Relaxed structures from a DFT study of interstitial O near the interface of amorphous HfO2 on amorphous InGaZnO4

They can include metastable forms and reference structures, such as a clean host or a free molecule. Learned potentials proposed many of the starting structures, and made any amorphous part.

A periodic cell (Ga40Hf80In40O321Zn40, charge -2), relaxed in HSE06:
521
Lattice="11 11 0 -11 11 0 0 0 26.3517" pbc="T T T"
O 7.912 12.015 0.046
O -4.936 8.351 0.107
O -3.092 11.973 0.147
In 1.853 9.302 0.173
In 1.727 20.236 0.254
O 4.371 16.683 0.436
O 4.383 5.715 0.468
O -5.82 11.062 0.532
O 5.172 11.053 0.507
Ga 0.895 4.333 0.683
O -7.543 8.231 0.697
Ga 0.826 15.334 0.729
O -0.631 5.549 0.814
O -0.72 16.54 0.774
In -1.442 2.149 0.891
O 3.485 8.22 0.892
O 0.345 7.889 1.036
Zn 5.24 13.001 1.045
In -1.48 13.144 0.986
Zn -5.755 13.016 1.072
O 0.23 18.875 1.082
O -3.349 9.714 1.546
O 7.584 9.753 1.526
Zn -3.964 7.515 1.621
Zn 6.992 7.507 1.578
O -3.785 5.42 1.679
O -3.813 16.418 1.686
In -1.253 9.559 1.839
O 0.808 10.227 1.803
O 0.753 21.235 1.833
O 0.786 2.831 1.945
O 1.864 5.362 1.944
In -6.167 9.55 1.865
In 4.867 9.585 1.919
In -9.135 11.998 1.894
O 1.825 16.393 1.936
In -1.315 20.568 1.855
In 1.878 12.027 1.971
O 0.772 13.857 2.013
Zn -3.709 11.538 2.126
Zn 7.302 11.592 2.072
Ga -1.968 5.485 2.205
O -2.12 7.444 2.235
O -7.364 13.1 2.195
O 3.656 13.15 2.22
Ga -2.001 16.495 2.198
In 3.652 17.594 2.221
O -2.184 18.456 2.243
In 3.679 6.578 2.309
Ga 0.693 6.756 2.45
O -4.349 13.378 2.436
O 6.655 13.421 2.359
Ga 0.681 17.787 2.492
O -1.751 3.623 2.606
O -1.693 11.766 2.631
O 9.299 11.781 2.592
O -1.777 14.643 2.656
Zn 2.935 3.747 2.817
O -5.607 7.733 2.757
O 5.438 7.758 2.794
O -7.805 10.425 2.834
O 3.211 10.445 2.88
Zn 2.935 14.775 2.886
Zn 6.23 15.218 2.941
Zn -4.743 15.198 2.959
O 1.961 7.781 3.231
O 2.003 18.827 3.151
O 4.516 4.833 3.412
O -5.157 10.817 3.426
O 5.863 10.881 3.418
O 4.504 15.91 3.417
O -0.523 5.895 3.577
Ga -9.39 9.62 3.582
Ga 1.608 9.588 3.559
O -0.544 16.92 3.581
Zn -6.778 11.916 3.727
Zn 4.234 11.946 3.743
In 0.123 3.823 3.76
In 0.109 14.855 3.808
O -0.622 9.28 3.896
Zn 8.162 13.481 3.885
O -0.646 20.287 3.901
Zn -2.844 13.477 3.951
O -9.787 11.628 4.066
O 1.202 11.638 4.067
O 2.007 4.014 4.511
O -3.274 6.002 4.486
In -1.816 7.595 4.486
O -3.298 17.018 4.543
In -1.848 18.614 4.487
In -0.807 11.356 4.589
In 10.191 11.375 4.58
O 2.001 15.103 4.559
In -5.134 7.228 4.718
In 5.88 7.25 4.774
O 3.773 6.865 4.866
O -3.643 8.671 4.95
Ga -4.158 10.385 4.878
Ga 6.859 10.429 4.865
O 3.758 17.923 4.94
O 7.36 8.714 4.984
O 6.749 14.36 4.996
O -4.236 14.348 5.08
O -0.82 2.641 5.152
O -2.827 11.706 5.212
O 8.172 11.749 5.203
O -0.828 13.645 5.172
In 3.686 4.84 5.414
O -8.911 9.494 5.429
O 2.087 9.484 5.408
O -7.228 12.706 5.407
O 3.721 12.753 5.394
In 3.699 15.899 5.475
Ga -3.702 4.868 5.882
Ga 3.038 8.048 6.029
Ga -3.705 15.878 5.954
Ga -7.924 8.11 6.123
In 2.015 11.647 6.066
In -8.979 11.666 6.075
Zn -5.55 13.186 6.114
Zn 5.397 13.25 6.07
O -5.284 5.733 6.295
O 5.683 5.711 6.328
O 5.982 11.157 6.323
O -1.048 7.525 6.438
O -4.983 11.105 6.366
O -1.016 18.536 6.409
O -0.031 10.768 6.475
O -0.049 21.778 6.476
O 4.763 8.559 6.665
Zn 0.43 8.821 6.718
Zn 0.427 19.852 6.728
O -6.218 8.606 6.754
Ga -0.38 3.057 6.902
Ga -0.357 14.062 6.91
Ga -3.241 11.97 7.088
Ga 7.708 12.04 7.08
O 0.079 4.778 7.295
O 1.854 7.433 7.26
O 0.174 15.774 7.295
O 3.259 4.41 7.362
O -2.679 4.951 7.413
O -2.549 15.912 7.378
O 1.868 18.513 7.351
Ga -1.209 6.1 7.541
Ga 4.866 10.219 7.465
O 3.394 15.575 7.481
Ga -1.122 17.093 7.487
O 0.975 1.939 7.586
Ga -6.105 10.252 7.564
O 1 12.948 7.576
Zn -5.314 7.117 7.679
Zn 5.536 7.086 7.734
O -7.846 10.839 7.73
O 3.137 10.806 7.694
O 6.451 13.334 7.69
O -1.827 2.21 7.751
O -4.475 13.216 7.757
O -1.764 13.159 7.763
Zn 1.764 5.613 7.941
Zn 1.815 16.668 7.911
O -2.5 10.586 8.029
O 8.435 10.614 7.998
In -0.584 11.39 8.446
In 10.355 11.424 8.427
Ga 4.39 4.474 8.83
O -3.791 7.47 8.767
O 0.655 9.571 8.786
O 0.648 20.64 8.824
In -3.201 3.516 8.947
O 6.986 7.451 8.912
O 5.707 10.531 9.037
In -3.057 14.398 8.987
Zn 2.074 2.354 9.087
O 4.394 6.359 9.095
O -5.254 10.583 9.146
Zn 2.002 13.362 9.121
O -6.435 6.621 9.179
Ga 4.271 15.689 9.157
O -0.64 17.708 9.215
O -0.748 6.623 9.295
In 7.578 9.316 9.318
Ga 2.406 10.112 9.265
Ga -8.61 10.168 9.29
O -4.798 15.503 9.308
In -3.403 9.372 9.388
Zn 5.434 12.522 9.424
Zn -5.462 12.554 9.493
O -7.068 13.808 9.526
O 3.863 13.868 9.569
O 2.141 5.632 9.893
Ga -0.078 8.291 9.926
O 2.471 16.576 9.876
O 3.701 9.03 9.992
O 6.07 15.607 10.003
Ga -0.026 19.356 9.977
O -7.325 9.141 10.092
O 2.129 11.628 10.243
Ga 3.163 7.207 10.346
O -8.87 11.628 10.315
O 7.106 13.065 10.282
O -0.876 11.855 10.44
O 9.909 11.856 10.402
Ga 3.219 18.332 10.403
In -4.698 6.745 10.545
O -3.683 12.96 10.463
O -1.678 15.003 10.457
In -4.729 17.224 10.487
O -1.942 3.978 10.581
O -1.642 8.961 10.571
O -1.631 19.984 10.575
Ga -1.303 16.773 10.665
O 1.224 2.892 10.807
Ga -1.388 5.702 10.777
O 1.415 7.984 10.946
O 1.218 14.005 10.897
O 1.452 18.918 10.991
Ga 4.955 10.072 11.12
O -4.48 9.015 11.196
Ga -6.049 10.099 11.214
Ga 1.59 4.604 11.292
O 6.864 9.784 11.261
O 4.929 11.91 11.309
Ga 1.748 15.709 11.31
In 8.102 11.598 11.374
O -6.061 12.016 11.402
O -2.802 17.485 11.396
Zn 0.52 0.75 11.462
O -2.87 6.426 11.578
O 4.531 6.852 11.631
Zn 0.674 11.529 11.558
In 3.3 13.096 11.569
In -2.501 11.772 11.72
In -7.862 13.027 11.691
Zn 6.601 14.381 11.71
O -6.496 6.917 11.792
O 0.13 16.438 11.848
Zn -4.716 13.763 11.95
O -0.026 5.24 11.969
O 3.183 4.11 12.129
In -0.665 14.364 12.234
O 3.294 15.176 12.174
O -4.96 15.646 12.212
In -1.214 3.253 12.473
In -2.401 8.334 12.503
In -2.393 19.538 12.503
O 0.668 21.1 12.553
Ga 4.349 5.36 12.679
Ga 1.166 8.261 12.818
O 4.299 9.544 12.775
O 0.934 10.065 12.783
O 7.791 13.171 12.841
O -6.707 9.723 12.924
Ga 4.27 16.506 12.892
Ga 1.102 19.374 12.882
O -0.151 1.676 13.149
O -2.316 10.285 13.07
O -0.392 12.55 13.132
O 2.545 12.241 13.248
O -3.743 12.7 13.24
O 5.937 15.59 13.176
Zn -3.408 16.712 13.161
O -0.539 7.597 13.32
O 8.508 10.623 13.274
O -0.596 18.626 13.282
O 2.099 6.764 13.388
O 7.141 7.625 13.531
O 2.005 17.805 13.476
O -8.401 12.385 13.599
Zn -3.478 5.797 13.668
Zn -5.485 8.529 13.71
Zn 5.553 8.541 13.747
O -1.675 15.633 13.75
O -3.873 7.63 13.773
Zn 2.914 10.374 13.838
Zn 10.398 10.832 13.78
O 0.894 14.865 13.799
O -1.914 4.648 13.888
Zn -0.647 10.572 13.886
O 0.967 3.949 13.971
Hf 0.337 5.825 14.138
Hf 0.167 16.814 14.073
Zn -7.947 10.541 14.165
O 4.285 5.655 14.461
Hf 7.147 12.018 14.495
Hf 1.334 13.074 14.577
O 5.448 13.273 14.709
O 4.109 16.711 14.718
O 1.789 19.954 14.832
Hf 1.262 2.259 14.862
O 1.996 8.849 14.873
O -4.041 16.078 14.876
Hf -3.958 12.291 15.145
O 5.597 10.912 15.25
Hf 5.317 15.191 15.279
Hf 3.229 7.269 15.443
O 0.272 11.215 15.438
Hf 2.933 18.348 15.384
O 0.168 0.228 15.548
O -6.3 8.373 15.491
O 4.935 8.446 15.588
O -5.633 13.598 15.646
O 7.977 13.296 15.739
O 2.97 13.815 15.676
O -1.081 17.137 15.691
O -0.575 2.663 15.813
O -0.833 5.82 15.846
O 1.643 6.026 15.756
O -2.533 11.084 15.765
O 2.817 11.139 15.823
O -2.53 13.608 15.828
Hf -5.656 15.636 15.809
O 1.435 16.886 15.846
Hf -1.999 4.153 15.933
O -4.044 5.128 15.867
O 8.028 10.744 15.934
O -5.334 10.996 15.919
Hf -2.373 15.584 15.873
O -8.188 11.07 16.104
Hf 4.35 12.242 16.283
O 2.626 2.896 16.353
O 0.448 13.594 16.368
Hf 1.323 9.742 16.645
Hf 9.504 11.996 16.582
Hf -1.157 12.211 16.645
O -3.416 7.959 16.834
Hf 6.253 9.675 16.782
Hf -6.767 12.293 16.837
Hf 1.201 20.793 16.811
O 4.673 6.078 16.963
O 7.515 8.04 16.96
Hf -5.055 9.173 17.014
O -0.224 8.279 17.073
O 5.307 14.209 17.126
O 2.516 8.096 17.225
O 2.5 19.088 17.23
O 4.324 15.298 17.276
O -4.025 15.701 17.349
O -0.282 19.148 17.302
Hf 0.472 6.339 17.373
Hf 0.119 17.181 17.352
Hf 2.011 14.314 17.487
O -1.074 15.453 17.52
O 0.257 4.181 17.71
O -2.431 4.682 17.805
Hf -3.995 6.162 17.948
O -0.703 10.646 17.878
O 10.276 10.567 17.866
O 5.414 11.31 17.866
Hf 6.278 6.741 18.147
O -5.758 7.592 18.081
Hf -1.987 8.802 18.073
O -5.063 12.807 18.195
O 3.422 13.072 18.247
Hf 2.123 3.573 18.325
O 5.273 8.511 18.304
O 2.224 10.383 18.33
Hf -2.013 19.729 18.273
O -1.695 1.912 18.355
O 2.079 5.695 18.407
O -3.561 10.109 18.369
O -6.231 10.185 18.462
O -9.012 10.292 18.535
O -7.623 12.936 18.529
O -1.734 12.911 18.472
O 1.665 16.072 18.458
O 7.626 10.221 18.597
Hf -7.5 8.547 19.047
O 0.984 13.338 18.958
Hf 3.339 8.589 19.087
Hf -1.028 3.728 19.204
O -4.982 5.023 19.201
O -2.779 7.196 19.165
Hf -4.538 14.493 19.164
O 0.961 2.221 19.339
O -0.402 6.148 19.3
Hf 5.172 14.238 19.274
O -2.929 18.15 19.269
Hf -0.839 14.557 19.373
O -0.542 16.967 19.413
O -5.346 16.436 19.496
Hf 2.591 11.849 19.741
Hf -4.694 11.28 19.821
Hf -1.198 11.35 19.788
Hf 9.838 11.443 19.758
O 1.614 18.77 19.773
O 1.585 7.941 19.866
O -1.049 9.108 19.916
Hf 6.386 11.251 19.939
Hf -8.407 11.726 19.937
O 3.029 4.442 20.138
O 6.845 13.396 20.059
O -2.683 15.377 20.114
O -1.09 20.214 20.05
O -2.411 4.682 20.343
Hf 1.465 5.867 20.384
O 3.445 10.08 20.446
O 4.611 12.384 20.405
O -3.786 13.103 20.42
Hf 1.29 16.858 20.409
O -6.416 11.992 20.608
O -6.807 7.466 20.679
O 4.211 7.559 20.698
O -8.014 9.813 20.72
O 0.68 11.107 20.656
O -1.316 2.27 20.826
O 0.308 4.251 20.837
O -2.834 10.861 20.812
O -10.428 11.174 20.81
O 4.137 14.957 20.785
Hf -1.727 6.496 20.87
O 8.199 11.203 20.936
O -1.114 13.069 20.89
O -5.622 14.509 20.944
Hf -1.927 17.325 20.918
O 0.374 15.102 20.953
Hf 0.741 20.087 21.131
Hf 0.561 9.084 21.209
Hf 4.457 5.388 21.305
O 6.115 9.884 21.417
O -5.009 9.815 21.534
O 2.358 13 21.473
O -8.585 13.028 21.562
Hf -3.329 3.514 21.71
O 0.018 17.981 21.731
Hf 0.484 2.381 21.792
O 0.08 7.062 21.821
Hf 4.536 16.75 21.787
O -2.998 7.716 21.88
O -2.932 18.705 21.94
Hf 0.49 13.255 22.023
Hf -3.578 14.575 21.963
O -4.533 5.175 22.119
O 2.543 6.06 22.078
O 2.429 16.872 22.057
Hf 4.226 9.17 22.183
O -4.568 16.442 22.165
Hf -6.827 9.173 22.34
Hf -6.703 13.167 22.324
Hf -3.127 9.656 22.422
Hf 8.113 9.691 22.359
Hf 4.172 13.302 22.408
O 2.136 8.775 22.537
O -0.95 9.552 22.606
O -2.128 16.129 22.61
O -0.826 20.52 22.636
O -2.128 5.378 22.743
O 2.043 19.616 22.661
O 6.216 13.407 22.817
O -6.956 11.133 22.948
O 4.102 11.122 22.909
O 4.062 4.181 23.044
O -5.937 7.326 23.139
O -4.798 13.431 23.149
O -2.28 2.844 23.3
O 4.127 15.24 23.267
O 5.138 7.776 23.421
O -2.283 13.745 23.389
O 0.605 0.85 23.462
O 0.443 3.41 23.519
Hf -3.743 6.607 23.522
Hf 1.557 7.032 23.489
O 0.631 11.781 23.53
Hf 1.465 17.917 23.52
O 0.429 14.382 23.645
Hf -3.981 17.817 23.584
O 8.568 11.126 23.991
O -3.74 8.628 24.133
O 7.447 8.826 24.069
O -2.515 11.007 24.064
O 3.277 13.067 24.323
Hf -1.29 4.38 24.368
Hf 10.437 10.467 24.429
O -7.635 13.085 24.382
Hf -1.371 15.348 24.414
O 0.097 6.02 24.544
Hf -0.617 10.399 24.451
O -7.037 9.199 24.558
O -4.866 11.229 24.648
O 6.11 11.278 24.605
Hf 7.336 12.944 24.576
O -0.002 16.988 24.57
O 2.938 6.299 24.714
Hf -3.627 12.904 24.714
O 2.928 17.318 24.721
O -5.241 16.736 24.829
O -5.097 5.77 24.877
O 0.597 8.634 24.869
O 0.582 19.577 24.915
Hf 1.242 2.063 24.972
O 3.545 9.287 24.952
Hf -6.865 11.19 24.969
Hf 4.1 11.204 24.957
O -2.535 17.3 25.036
Hf 4.002 4.307 25.054
O -2.449 6.247 25.136
Hf 1.194 13.009 25.111
Hf 3.978 15.311 25.247
Hf -6.404 7.368 25.361
Hf 4.482 7.396 25.499
O -2.757 3.546 25.63
O -2.805 14.587 25.701
Hf -3.721 9.935 25.814
Hf 7.291 10.007 25.779
O 5.545 14.04 25.761
O -5.466 14.081 25.83
O -0.162 0.81 25.947
O -0.239 3.306 25.902
O 2.267 3.72 25.95
Hf -0.819 7.235 25.858
O -1.693 9.184 25.926
Hf -0.917 18.256 25.853
O -0.246 11.746 25.962
O -0.298 14.262 25.979
O 2.227 14.678 26.032
O -1.677 20.264 25.957
O -8.629 11.302 26.123
O 2.361 11.505 26.207
Zn -4.149 4.756 26.26
O 6.144 8.32 26.322
Zn -4.294 15.764 26.281
